Relaxed crystal structures

Ba2CeTa2N6 (I4/mmm), relaxed in r2SCAN+rVV10:
{"group": "I4/mmm", "cell": {"a": 4.038, "c": 21.247}, "sites": [["Ba", "4e", 0, 0, 0.1839], ["Ce", "2a", 0, 0, 0], ["Ta", "4e", 0, 0, 0.4069], ["N", "4e", 0, 0, 0.3189], ["N", "8g", 0, 0.5, 0.0694]]}

Ca2Y2ZnN4 (I4/mmm), relaxed in r2SCAN+rVV10:
{"group": "I4/mmm", "cell": {"a": 3.503, "c": 22.097}, "sites": [["Ca", "4e", 0, 0, 0.4103], ["Y", "4e", 0, 0, 0.1956], ["Zn", "2a", 0, 0, 0], ["N", "4e", 0, 0, 0.0825], ["N", "4e", 0, 0, 0.3024]]}

ThN2 (I4/mmm), relaxed in r2SCAN:
{"group": "I4/mmm", "cell": {"a": 3.544, "c": 6.305}, "sites": [["Th", "2a", 0, 0, 0], ["N", "4e", 0, 0, 0.3872]]}

Th2N2Po (I4/mmm), relaxed in r2SCAN+rVV10:
{"group": "I4/mmm", "cell": {"a": 4.121, "c": 13.255}, "sites": [["Th", "4e", 0, 0, 0.335], ["Po", "2a", 0, 0, 0], ["N", "4d", 0, 0.5, 0.25]]}
